Relaxed surfaces of ZrPb2O6 (P42/mnm)

Miller indices refer to the conventional cell with roughly a = 4.9 Å, c = 10.1 Å. A slab's termination, or an adsorbate's site, needn't be the most stable one. Unless it was free, the lattice is the bulk crystal's, which may come from another functional.

A (110) slab (36 O, 12 Pb and 6 Zr atoms), relaxed in r2SCAN:
54
Lattice="6.9862 0 0 0 10.087 0 0 0 24.7744" pbc="T T F"
O 0 0 7.509
O 0 3.414 7.634
O 0 6.673 7.634
O 2.228 1.644 8.712
O 4.759 1.644 8.712
Zr 0 5.043 8.728
O 2.166 5.043 8.674
O 4.82 5.043 8.674
O 2.228 8.443 8.712
O 4.759 8.443 8.712
Pb 0 1.666 8.774
Pb 0 8.421 8.774
Pb 3.493 3.363 8.933
Pb 3.493 6.724 8.933
Zr 3.493 0 9.027
O 0 0 10.286
O 0 3.369 10.273
O 0 6.718 10.273
O 3.493 0 10.97
O 3.493 3.42 11.039
O 3.493 6.667 11.039
Zr 0 0 12.387
O 1.394 1.59 12.387
O 5.593 1.59 12.387
Pb 3.493 1.708 12.387
Pb 0 3.381 12.387
O 1.432 5.043 12.387
Zr 3.493 5.043 12.387
O 5.554 5.043 12.387
Pb 0 6.706 12.387
Pb 3.493 8.379 12.387
O 1.394 8.497 12.387
O 5.593 8.497 12.387
O 3.493 3.42 13.736
O 3.493 6.667 13.736
O 3.493 0 13.804
O 0 0 14.489
O 0 3.369 14.502
O 0 6.718 14.502
Zr 3.493 0 15.748
Pb 3.493 3.363 15.842
Pb 3.493 6.724 15.842
Pb 0 1.666 16
Zr 0 5.043 16.047
Pb 0 8.421 16
O 2.228 1.644 16.062
O 4.759 1.644 16.062
O 2.166 5.043 16.1
O 4.82 5.043 16.1
O 2.228 8.443 16.062
O 4.759 8.443 16.062
O 0 3.414 17.141
O 0 6.673 17.141
O 0 0 17.266

A (100) slab (36 O, 12 Pb and 6 Zr atoms), relaxed in r2SCAN:
54
Lattice="4.94 0 0 0 10.087 0 0 0 29.3215" pbc="T T F"
O 0.735 5.043 7.352
O 0.672 1.631 7.473
O 0.672 8.456 7.473
Zr 0.176 0 8.495
Pb 0.076 3.378 8.463
Pb 0.076 6.709 8.463
O 3.864 1.659 9.33
O 3.864 8.428 9.33
O 3.854 5.043 9.361
O 1.475 0 9.982
O 1.505 3.429 10.058
O 1.505 6.658 10.058
Pb 2.533 1.694 10.963
Zr 2.496 5.043 10.954
Pb 2.533 8.393 10.963
O 3.518 0 11.918
O 3.489 3.434 11.895
O 3.489 6.653 11.895
O 1.01 1.637 12.473
O 1.054 5.043 12.484
O 1.01 8.45 12.473
Zr 0.056 0 13.413
Pb 0.053 3.376 13.432
Pb 0.053 6.711 13.432
O 4.049 1.637 14.354
O 4.011 5.043 14.434
O 4.049 8.45 14.354
O 1.541 0 14.887
O 1.579 3.406 14.967
O 1.579 6.681 14.967
Pb 2.523 1.668 15.889
Zr 2.526 5.043 15.908
Pb 2.523 8.419 15.889
O 3.524 0 16.838
O 3.48 3.406 16.849
O 3.48 6.681 16.849
O 1.019 1.61 17.426
O 1.048 5.043 17.403
O 1.019 8.477 17.426
Zr 0.026 0 18.367
Pb 0.063 3.349 18.359
Pb 0.063 6.738 18.359
O 3.975 1.615 19.263
O 3.945 5.043 19.339
O 3.975 8.472 19.263
O 1.384 0 19.961
O 1.394 3.384 19.991
O 1.394 6.703 19.991
Zr 2.646 5.043 20.826
Pb 2.546 1.666 20.859
Pb 2.546 8.421 20.859
O 3.142 3.412 21.848
O 3.142 6.675 21.848
O 3.205 0 21.97

A (211) slab (60 O, 20 Pb and 10 Zr atoms), relaxed in r2SCAN:
90
Lattice="11.0462 0 0 -4.4185 10.3261 0 0 0 26.8073" pbc="T T F"
O 5.745 7.555 7.511
O 1.317 2.53 8.175
O 3.588 5.735 8.151
O 6.084 4.212 8.292
Pb 2.575 4.086 8.606
Pb 5.596 9.221 8.617
O -3.305 9.542 8.831
Zr 5.543 5.984 8.892
O 3.766 2.305 9.012
O 9.651 0.765 9.191
Zr 2.111 1.01 9.271
O 6.829 1.006 9.533
O 7.688 6.283 9.574
O 1.597 8.013 9.724
O -0.871 9.766 9.659
Pb 5.706 2.804 9.811
Pb -2.135 8.037 9.913
O 5.183 7.797 10.135
O -0.726 6.421 10.204
O 1.629 4.701 10.409
O 7.731 3.153 10.537
O 4.988 4.738 10.635
Pb -2.045 4.803 10.601
Pb 1.187 9.883 10.571
Zr 8.672 1.315 10.934
O 1.564 1.429 11.084
O -0.873 3.054 11.125
Zr 1.281 6.676 11.118
O 4.984 1.453 11.454
O 3.224 9.925 11.473
O -2.895 8.43 11.837
O 5.738 10.27 11.927
O 3.109 6.744 11.997
Pb 1.014 3.366 12.125
Pb 4.557 8.403 12.086
O 0.543 8.459 12.13
O 8.315 5.25 12.542
O 3.095 3.395 12.709
Pb 4.414 5.145 12.663
O 0.422 5.353 12.674
O 5.807 6.798 12.745
Pb 1.032 0.091 12.805
O 8.213 1.803 13.062
O 3.079 0.244 13.415
Zr 4.418 1.891 13.404
O 5.758 3.538 13.392
Zr 7.732 7.054 13.404
O 0.624 1.979 13.745
Pb 7.805 3.69 14.002
O 5.742 0.387 14.098
O -1.389 7.309 14.063
O 3.996 8.754 14.133
Pb 0.005 8.962 14.144
O 7.15 8.857 14.265
Pb 7.823 0.415 14.683
O 3.876 5.649 14.678
Pb -0.139 5.704 14.721
O 1.309 7.363 14.81
O -1.32 3.837 14.88
O 7.313 5.677 14.97
O 1.195 4.183 15.334
O 3.853 2.329 15.353
O 9.71 0.727 15.682
O 7.273 2.352 15.724
Zr 3.138 7.432 15.69
Zr 0.165 2.467 15.873
Pb 3.231 4.225 16.236
Pb 6.463 9.305 16.206
O -0.569 9.369 16.172
O 1.106 0.628 16.27
O 2.789 9.406 16.399
O 5.145 7.686 16.603
O -0.765 6.31 16.673
Pb 6.554 6.07 16.894
Pb 3.13 0.978 16.997
O 5.29 4.342 17.148
O 2.822 6.094 17.083
O -3.27 7.824 17.233
O 2.008 2.775 17.274
Zr 6.726 2.772 17.536
O -0.814 3.017 17.616
O 5.071 1.476 17.795
Zr -1.125 8.123 17.915
O 7.723 4.565 17.976
Pb -1.177 4.886 18.19
Pb 1.843 10.021 18.201
O -1.665 9.895 18.515
O 7.52 1.252 18.632
O 0.831 8.372 18.657
O -1.326 6.552 19.296

A (101) slab (36 O, 12 Pb and 6 Zr atoms), relaxed in r2SCAN:
54
Lattice="4.94 0 0 0 11.2317 0 0 0 27.0077" pbc="T T F"
O 1.802 2.198 7.439
O 0.668 7.814 7.439
O 3.75 4.347 7.516
O 3.66 9.963 7.516
Pb 2.639 0.403 7.835
Pb 4.771 6.019 7.835
Zr 2.465 3.456 8.955
O 1.448 5.28 8.997
Zr 0.005 9.072 8.955
O 1.022 10.896 8.997
O 3.6 1.666 9.276
O 3.81 7.282 9.276
O 1.077 2.777 10.4
O 1.393 8.393 10.4
O 3.493 4.513 10.529
O 3.917 10.129 10.529
Pb 0.048 0.837 10.607
Pb 2.422 6.453 10.607
O 1.54 0.2 11.948
O 0.93 5.816 11.948
Pb 0 3.84 11.992
Pb 2.47 9.456 11.992
O 3.983 1.915 12.207
O 3.427 7.531 12.207
O 1.523 3.159 13.391
O 0.947 8.775 13.391
Zr 2.47 1.27 13.504
Zr 0 6.886 13.504
O 3.993 4.997 13.617
O 3.417 10.613 13.617
O 0.957 0.626 14.8
O 1.513 6.242 14.8
Pb 2.47 4.317 15.016
Pb 0 9.932 15.016
O 3.4 2.341 15.06
O 4.01 7.957 15.06
Pb 4.892 1.704 16.401
Pb 2.518 7.32 16.401
O 1.023 3.644 16.479
O 1.447 9.26 16.479
O 3.547 5.38 16.608
O 3.863 10.995 16.608
O 1.34 0.875 17.732
O 1.13 6.491 17.732
O 3.918 2.876 18.011
O 3.492 8.492 18.011
Zr 4.935 4.701 18.053
Zr 2.475 10.317 18.053
Pb 2.301 2.137 19.173
Pb 0.169 7.753 19.173
O 1.28 3.81 19.492
O 1.19 9.426 19.492
O 3.138 0.343 19.569
O 4.272 5.959 19.569
